Relaxed structures from a DFT study of Sb on Si's site next to interstitial N in Si (Fd-3m)

They can include metastable forms, forms that only their symmetry keeps from distorting, and reference structures, such as a clean host or a free molecule. Many lattices were held, and may come from another functional. Learned potentials proposed many of the starting structures, and made any amorphous part.

A supercell with the defect (1 N, 1 Sb and 63 Si atoms, charge +2), relaxed in r2SCAN:
65
Lattice="10.8884 0 0 0 0 10.8885 0 -10.8885 0" pbc="T T T"
Si 6.116 -10.183 0.645
N 5.034 -4.82 0.633
Si 3.301 -2 0.597
Si 0.689 -10.211 0.673
Si 3.32 -7.559 0.717
Si 8.929 -7.532 0.664
Si 0.688 -4.775 0.675
Si 6.732 -4.746 0.67
Si 8.969 -1.997 0.653
Si 4.358 -3.692 1.775
Si 7.592 -0.589 1.91
Si 4.769 -8.853 2.035
Si 10.25 -3.4 2.038
Si 2.028 -0.669 2.042
Si 10.231 -8.885 2.053
Si 1.969 -6.185 2.064
Si 7.662 -6.229 2.148
Sb 6.084 -2.2 3.223
Si 3.393 -10.201 3.391
Si 8.849 -10.206 3.42
Si 0.657 -7.539 3.443
Si 6.112 -7.494 3.4
Si 8.966 -4.784 3.444
Si 0.691 -2.038 3.406
Si 3.303 -4.857 3.47
Si 2.054 -8.864 4.78
Si 7.477 -8.844 4.766
Si 10.236 -6.166 4.812
Si 4.768 -6.146 4.77
Si 7.57 -3.529 4.839
Si 2.028 -3.398 4.77
Si 10.212 -0.686 4.756
Si 4.68 -0.637 4.825
Si 0.672 -10.213 6.124
Si 3.407 -7.499 6.137
Si 0.685 -4.769 6.118
Si 3.386 -2.067 6.145
Si 8.842 -2.027 6.118
Si 6.122 -10.175 6.158
Si 8.818 -7.491 6.152
Si 6.105 -4.798 6.151
Si 10.226 -3.383 7.433
Si 10.201 -8.848 7.478
Si 2.022 -6.137 7.453
Si 7.474 -6.118 7.524
Si 4.764 -3.415 7.491
Si 2.048 -0.668 7.474
Si 7.481 -0.671 7.483
Si 4.769 -8.781 7.562
Si 3.411 -10.215 8.846
Si 8.821 -10.177 8.84
Si 0.689 -7.504 8.83
Si 8.933 -4.779 8.79
Si 3.316 -4.735 8.793
Si 0.649 -2.01 8.797
Si 6.119 -2.043 8.834
Si 6.094 -7.345 8.986
Si 1.96 -3.378 10.148
Si 7.67 -3.287 10.085
Si 2.03 -8.875 10.187
Si 7.477 -8.8 10.212
Si 10.244 -6.133 10.193
Si 4.773 -0.688 10.2
Si 10.237 -0.62 10.159
Si 4.502 -6.021 10.322

A supercell with the defect (1 N, 1 Sb and 63 Si atoms, charge +2), relaxed in HSE06:
65
Lattice="10.8884 0 0 0 0 10.8885 0 -10.8885 0" pbc="T T T"
Si 6.116 -10.184 0.647
N 5.046 -4.819 0.637
Si 3.3 -2 0.596
Si 0.689 -10.212 0.674
Si 3.321 -7.557 0.718
Si 8.929 -7.534 0.664
Si 0.689 -4.774 0.675
Si 6.739 -4.753 0.665
Si 8.967 -1.999 0.654
Si 4.359 -3.691 1.774
Si 7.59 -0.593 1.912
Si 4.768 -8.854 2.035
Si 10.25 -3.4 2.037
Si 2.028 -0.67 2.042
Si 10.232 -8.887 2.052
Si 1.969 -6.185 2.065
Si 7.667 -6.235 2.153
Sb 6.084 -2.201 3.223
Si 3.391 -10.201 3.39
Si 8.849 -10.208 3.42
Si 0.654 -7.539 3.443
Si 6.111 -7.497 3.403
Si 8.965 -4.783 3.444
Si 0.69 -2.039 3.406
Si 3.303 -4.858 3.469
Si 2.053 -8.863 4.779
Si 7.478 -8.845 4.766
Si 10.235 -6.165 4.813
Si 4.768 -6.145 4.771
Si 7.568 -3.527 4.836
Si 2.028 -3.399 4.769
Si 10.212 -0.686 4.756
Si 4.681 -0.639 4.821
Si 0.672 -10.213 6.124
Si 3.406 -7.499 6.137
Si 0.686 -4.769 6.118
Si 3.385 -2.068 6.143
Si 8.84 -2.026 6.118
Si 6.122 -10.175 6.159
Si 8.818 -7.491 6.152
Si 6.105 -4.798 6.151
Si 10.226 -3.383 7.431
Si 10.201 -8.848 7.478
Si 2.023 -6.137 7.454
Si 7.475 -6.118 7.524
Si 4.764 -3.414 7.489
Si 2.048 -0.667 7.474
Si 7.481 -0.671 7.483
Si 4.77 -8.78 7.562
Si 3.41 -10.213 8.846
Si 8.819 -10.176 8.841
Si 0.687 -7.504 8.831
Si 8.933 -4.779 8.789
Si 3.315 -4.734 8.795
Si 0.646 -2.008 8.797
Si 6.116 -2.041 8.833
Si 6.094 -7.343 8.989
Si 1.959 -3.376 10.147
Si 7.673 -3.284 10.079
Si 2.03 -8.874 10.188
Si 7.477 -8.8 10.213
Si 10.244 -6.132 10.194
Si 4.772 -0.686 10.2
Si 10.236 -0.619 10.16
Si 4.503 -6.017 10.325

A supercell with the defect (1 N, 1 Sb and 63 Si atoms, charge +2), relaxed in PBEsol:
65
Lattice="10.8884 0 0 0 0 10.8885 0 -10.8885 0" pbc="T T T"
Si 6.12 -10.181 0.644
N 5.023 -4.816 0.624
Si 3.296 -1.993 0.595
Si 0.686 -10.207 0.671
Si 3.32 -7.565 0.72
Si 8.926 -7.526 0.666
Si 0.694 -4.775 0.676
Si 6.734 -4.722 0.684
Si 8.976 -1.995 0.65
Si 4.34 -3.697 1.775
Si 7.597 -0.588 1.908
Si 4.771 -8.857 2.035
Si 10.25 -3.402 2.035
Si 2.023 -0.664 2.042
Si 10.227 -8.885 2.054
Si 1.971 -6.187 2.068
Si 7.658 -6.228 2.157
Sb 6.085 -2.215 3.201
Si 3.399 -10.207 3.391
Si 8.849 -10.208 3.425
Si 0.659 -7.547 3.446
Si 6.109 -7.499 3.403
Si 8.972 -4.785 3.445
Si 0.691 -2.039 3.404
Si 3.303 -4.864 3.484
Si 2.061 -8.871 4.782
Si 7.478 -8.844 4.767
Si 4.769 -6.152 4.777
Si 10.238 -6.172 4.814
Si 7.569 -3.532 4.836
Si 2.028 -3.395 4.771
Si 10.214 -0.689 4.757
Si 4.689 -0.646 4.819
Si 0.673 -10.215 6.124
Si 3.406 -7.502 6.142
Si 0.681 -4.767 6.115
Si 3.39 -2.07 6.144
Si 8.834 -2.023 6.116
Si 6.118 -10.172 6.158
Si 8.816 -7.49 6.154
Si 6.105 -4.799 6.152
Si 2.017 -6.135 7.449
Si 10.22 -3.381 7.428
Si 10.201 -8.848 7.477
Si 7.473 -6.118 7.528
Si 4.764 -3.418 7.491
Si 2.053 -0.667 7.473
Si 7.478 -0.666 7.482
Si 4.771 -8.776 7.569
Si 3.415 -10.216 8.847
Si 8.819 -10.174 8.841
Si 0.689 -7.505 8.83
Si 8.936 -4.781 8.791
Si 3.314 -4.736 8.79
Si 0.649 -2.01 8.791
Si 6.118 -2.04 8.83
Si 6.09 -7.338 8.994
Si 1.96 -3.377 10.146
Si 7.676 -3.276 10.076
Si 2.031 -8.876 10.185
Si 7.479 -8.795 10.213
Si 10.246 -6.132 10.196
Si 4.777 -0.688 10.202
Si 10.24 -0.616 10.152
Si 4.498 -6.026 10.32

A supercell with the defect (1 N, 1 Sb and 63 Si atoms, charge +2), relaxed in RPBE:
65
Lattice="10.8884 0 0 0 0 10.8885 0 -10.8885 0" pbc="T T T"
Si 6.117 -10.181 0.644
N 5.03 -4.823 0.627
Si 3.298 -1.995 0.596
Si 0.686 -10.209 0.673
Si 3.319 -7.564 0.718
Si 8.927 -7.528 0.664
Si 0.692 -4.775 0.676
Si 6.742 -4.729 0.681
Si 8.974 -1.995 0.651
Si 4.347 -3.694 1.778
Si 7.598 -0.585 1.906
Si 4.769 -8.855 2.035
Si 10.25 -3.401 2.037
Si 2.025 -0.666 2.043
Si 10.228 -8.886 2.053
Si 1.97 -6.187 2.066
Si 7.664 -6.231 2.157
Sb 6.086 -2.209 3.21
Si 3.397 -10.204 3.391
Si 8.848 -10.205 3.424
Si 0.658 -7.545 3.445
Si 6.11 -7.495 3.401
Si 8.97 -4.784 3.445
Si 0.69 -2.038 3.405
Si 3.3 -4.862 3.481
Si 2.058 -8.868 4.781
Si 7.476 -8.842 4.766
Si 10.237 -6.17 4.814
Si 4.768 -6.149 4.775
Si 7.571 -3.532 4.84
Si 2.026 -3.395 4.772
Si 10.212 -0.686 4.757
Si 4.686 -0.641 4.823
Si 0.673 -10.214 6.124
Si 3.407 -7.502 6.14
Si 0.682 -4.768 6.117
Si 3.389 -2.068 6.144
Si 8.838 -2.023 6.117
Si 6.12 -10.172 6.158
Si 8.816 -7.49 6.153
Si 6.105 -4.799 6.153
Si 10.222 -3.382 7.431
Si 10.2 -8.848 7.477
Si 2.019 -6.138 7.45
Si 7.473 -6.119 7.527
Si 4.764 -3.417 7.491
Si 2.051 -0.667 7.473
Si 7.479 -0.668 7.483
Si 4.773 -8.779 7.566
Si 3.413 -10.215 8.845
Si 8.819 -10.175 8.84
Si 0.687 -7.505 8.83
Si 8.933 -4.78 8.791
Si 3.314 -4.737 8.789
Si 0.65 -2.009 8.793
Si 6.116 -2.039 8.831
Si 6.092 -7.343 8.989
Si 1.961 -3.378 10.147
Si 7.675 -3.276 10.076
Si 2.029 -8.877 10.185
Si 7.477 -8.797 10.212
Si 10.245 -6.132 10.195
Si 4.774 -0.687 10.202
Si 10.239 -0.617 10.154
Si 4.501 -6.033 10.312
